Relaxed surfaces of Sb4GeTe7 (P-3m1)

Miller indices refer to the conventional cell with roughly a = 4.3 Å, c = 24.0 Å. A slab's termination, or an adsorbate's site, needn't be the most stable one. Unless it was free, the lattice is the bulk crystal's, which may come from another functional.

A (21-31) slab (12 Ge, 48 Sb and 84 Te atoms), relaxed in r2SCAN+D4 with the first 42 atoms held:
144
Lattice="11.3075 0 0 4.0384 24.2348 0 0 0 32.1457" pbc="T T F"
Te 11.307 8.022 13.833
Te 8.884 15.406 13.793
Ge 6.461 23.831 13.813
Te 2.423 4.962 14.123
Sb 11.307 13.681 14.16
Te 8.884 22.132 14.182
Sb 4.846 3.243 14.491
Te 2.423 11.673 14.511
Sb 11.307 20.103 14.531
Te 7.269 1.215 14.841
Sb 4.846 9.665 14.862
Te 13.731 18.385 14.899
Te 7.269 7.941 15.229
Te 4.846 15.325 15.189
Ge 13.731 23.75 15.209
Te 9.692 4.881 15.52
Sb 7.269 13.6 15.557
Te 4.846 22.051 15.578
Sb 0.808 3.162 15.887
Te 9.692 11.592 15.908
Sb 7.269 20.023 15.928
Te 3.231 1.134 16.237
Sb 12.115 9.585 16.259
Te 9.692 18.304 16.296
Te 3.231 7.86 16.626
Te 12.115 15.244 16.586
Ge 9.692 23.67 16.606
Te 5.654 4.8 16.916
Sb 3.231 13.52 16.953
Te 12.115 21.97 16.975
Sb 8.077 3.082 17.284
Te 5.654 11.512 17.304
Sb 14.538 19.942 17.325
Te 10.5 1.053 17.634
Sb 8.077 9.504 17.655
Te 5.654 18.223 17.692
Te 10.5 7.779 18.023
Te 8.077 15.163 17.983
Ge 5.654 23.589 18.003
Te 1.615 4.72 18.313
Sb 10.5 13.439 18.35
Te 8.077 21.89 18.371
Te 11.136 5.476 7.188
Sb 2.114 3.904 7.694
Te 4.892 1.736 7.849
Te 13.629 15.855 8.221
Ge 7.138 0.009 8.475
Te 7.159 5.375 8.507
Te 13.748 22.468 8.566
Sb 4.626 14.216 8.726
Te 7.348 12.131 8.821
Sb 9.536 3.955 8.937
Te 0.876 1.757 9.066
Sb 5.067 20.332 9.219
Te 7.4 18.736 9.37
Ge 3.296 0.279 9.489
Sb 9.987 9.938 9.496
Te 9.612 15.738 9.514
Te 12.299 8.289 9.704
Sb 12.019 14.323 9.908
Te 9.715 22.431 9.927
Te 3.191 5.262 9.971
Sb 5.661 3.517 10.09
Te 3.291 12.145 10.094
Sb 12.212 20.718 10.256
Sb 5.885 10.402 10.495
Te 8.027 1.467 10.642
Te 3.316 18.705 10.741
Ge 14.48 23.79 10.857
Te 8.172 8.355 10.986
Te 5.654 15.58 11.03
Sb 8.134 13.87 11.115
Te 5.663 22.195 11.328
Te 10.444 5.184 11.41
Te 10.562 11.748 11.633
Sb 1.509 3.408 11.731
Sb 8.155 20 11.781
Te 3.971 1.357 11.977
Sb 1.748 9.567 12.098
Te 10.588 18.539 12.165
Ge 10.374 23.953 12.26
Te 12.914 15.513 12.414
Te 4.146 8.066 12.523
Sb 3.983 13.715 12.716
Te 12.923 22.155 12.655
Te 6.452 5.022 12.774
Te 6.445 11.697 13.001
Sb 8.808 3.361 13.154
Sb 4.102 20.17 13.15
Te 11.334 1.282 13.448
Sb 8.938 9.808 13.483
Te 6.471 18.39 13.576
Sb 10.577 19.822 18.639
Sb 3.994 2.994 18.675
Te 12.895 11.375 18.715
Sb 4.085 9.347 18.986
Te 12.948 18.158 19.019
Te 6.476 1.02 19.176
Te 4.043 15.141 19.331
Te 6.501 7.74 19.407
Ge 13.04 23.465 19.559
Te 8.795 4.624 19.671
Sb 6.403 13.307 19.734
Te 4.094 21.826 19.837
Sb 11.212 3.117 20.068
Sb 6.533 19.784 20.103
Te 8.91 11.408 20.209
Te 8.903 18.002 20.41
Te 2.415 0.984 20.508
Sb 11.41 9.364 20.474
Te 11.221 15.062 20.66
Te 2.458 7.556 20.751
Ge 8.945 23.628 20.969
Te 4.771 4.489 21.081
Sb 2.313 13.571 21.076
Te 11.359 21.704 21.173
Sb 7.162 2.462 21.579
Te 4.789 11.354 21.551
Sb 13.709 19.645 21.709
Te 4.914 17.934 21.847
Te 9.658 0.739 21.909
Sb 7.248 9.253 22.134
Te 9.678 7.493 22.234
Te 7.19 14.73 22.229
Ge 4.747 22.896 22.337
Te 11.976 4.462 22.429
Sb 3.003 2.875 22.602
Sb 9.502 12.697 22.701
Te 7.184 21.447 22.758
Sb 9.817 19.241 22.873
Te 12.097 10.947 23.096
Te 5.625 0.713 23.266
Sb 3.363 8.742 23.263
Te 12.177 17.777 23.276
Ge 12.229 23.154 23.349
Te 3.058 14.779 23.509
Te 5.781 7.36 23.695
Sb 5.373 13.124 23.7
Te 14.466 21.419 23.971
Sb 5.947 19.305 24.132
Te 8.04 10.982 24.399
Sb 10.769 8.878 24.484
Te 8.238 17.737 24.649
Te 1.758 7.226 24.963
